Relaxed crystal structures

CaMg3Si4O12 (C2), relaxed in HSE06:
{"group": "C2", "cell": {"a": 9.756, "b": 8.938, "c": 5.267, "beta": 107.76}, "sites": [["Ca", "2a", 0, -0.0021, 0], ["Mg", "2a", 0, 0.6075, 0], ["Mg", "2b", 0, 0.4507, 0.5], ["Mg", "2b", 0, 0.7983, 0.5], ["Si", "4c", 0.2066, 0.2898, 1], ["Si", "4c", 0.2105, 0.1068, 0.5082], ["O", "4c", 0.1156, 0.6111, 0.3947], ["O", "4c", 0.1202, 0.7895, 0.8975], ["O", "4c", 0.1222, 0.4416, 0.8884], ["O", "4c", 0.1388, 0.9477, 0.4241], ["O", "4c", 0.1486, 0.214, 0.2372], ["O", "4c", 0.1502, 0.1724, 0.7454]]}

Sr3CaTi4O12 (C2), relaxed in HSE06:
{"group": "C2", "cell": {"a": 9.481, "b": 5.509, "c": 9.473, "beta": 109.27}, "sites": [["Sr", "2a", 0, 0, 0], ["Sr", "4c", 0.2499, 1.0023, 0.7498], ["Ca", "2b", 0, 0.4925, 0.5], ["Ti", "4c", 0.1252, 0.496, 0.8731], ["Ti", "4c", 0.1261, 0.9946, 0.3761], ["O", "2a", 0, 0.4721, 0], ["O", "2b", 0, 0.9474, 0.5], ["O", "4c", 0.0127, 0.2595, 0.7372], ["O", "4c", 0.0131, 0.7576, 0.2422], ["O", "4c", 0.2286, 0.2733, 0.5085], ["O", "4c", 0.2405, 0.7633, 0.0083], ["O", "4c", 0.2498, 0.549, 0.7489]]}

Sr3CaTi4O12 (Pm), relaxed in HSE06:
{"group": "Pm", "cell": {"a": 5.506, "b": 7.727, "c": 5.506, "beta": 89.6}, "sites": [["Sr", "1a", 0.003, 0, 0.012], ["Sr", "1a", 0.5045, 0, 0.5161], ["Sr", "1b", 0.5096, 0.5, 0.5024], ["Ca", "1b", 1.0015, 0.5, 0.984], ["Ti", "2c", 0.5012, 0.2511, 0.0039], ["Ti", "2c", 0.0061, 0.253, 0.5004], ["O", "1a", 0.5462, 0, 1.0338], ["O", "1a", 0.9744, 0, 0.5038], ["O", "1b", 0.0493, 0.5, 0.5476], ["O", "1b", 0.4616, 0.5, 0.0095], ["O", "2c", 0.2514, 0.226, 0.7846], ["O", "2c", 0.2794, 0.2389, 0.2875], ["O", "2c", 0.7506, 0.265, 0.7586], ["O", "2c", 0.7853, 0.2829, 0.2514]]}

Sr3CaTi4O12 (Im-3m), relaxed in HSE06:
{"group": "Im-3m", "cell": {"a": 7.764}, "sites": [["Ca", "2a", 0, 0, 0], ["Sr", "6b", 0, 0.5, 0.5], ["Ti", "8c", 0.25, 0.25, 0.25], ["O", "24h", 0, 0.2489, 0.2489]]}

SrCa3Sn4O12 (Pm), relaxed in HSE06:
{"group": "Pm", "cell": {"a": 5.561, "b": 7.94, "c": 5.691, "beta": 90.03}, "sites": [["Sr", "1a", -0.0007, 0, 0.0019], ["Ca", "1a", 0.4744, 0, 0.4919], ["Ca", "1b", 0.4996, 0.5, 0.5877], ["Ca", "1b", 0.9777, 0.5, 0.0954], ["Sn", "2c", 0.4888, 0.2526, 0.0413], ["Sn", "2c", 0.9897, 0.2519, 0.5436], ["O", "1a", 0.5668, 0, 0.0797], ["O", "1a", 0.8906, 0, 0.5606], ["O", "1b", 0.0877, 0.5, 0.5098], ["O", "1b", 0.389, 0.5, 1.0002], ["O", "2c", 0.1964, 0.2085, 0.2518], ["O", "2c", 0.2917, 0.2001, 0.7423], ["O", "2c", 0.6942, 0.3045, 0.3352], ["O", "2c", 0.7895, 0.3017, 0.8397]]}

SrCa3Hf4O12 (Pm), relaxed in HSE06:
{"group": "Pm", "cell": {"a": 5.614, "b": 8.028, "c": 5.755, "beta": 90.07}, "sites": [["Sr", "1a", -0.0015, 0, 0.0046], ["Ca", "1a", 0.4755, 0, 0.495], ["Ca", "1b", 0.4981, 0.5, 0.5844], ["Ca", "1b", 0.9781, 0.5, 0.0927], ["Hf", "2c", 0.4883, 0.2529, 0.0413], ["Hf", "2c", 0.9894, 0.2521, 0.5436], ["O", "1a", 0.5668, 0, 0.0804], ["O", "1a", 0.8895, 0, 0.5607], ["O", "1b", 0.0886, 0.5, 0.5103], ["O", "1b", 0.3863, 0.5, -0.001], ["O", "2c", 0.1965, 0.2089, 0.2513], ["O", "2c", 0.2905, 0.1984, 0.7426], ["O", "2c", 0.6947, 0.306, 0.3352], ["O", "2c", 0.7896, 0.302, 0.8407]]}
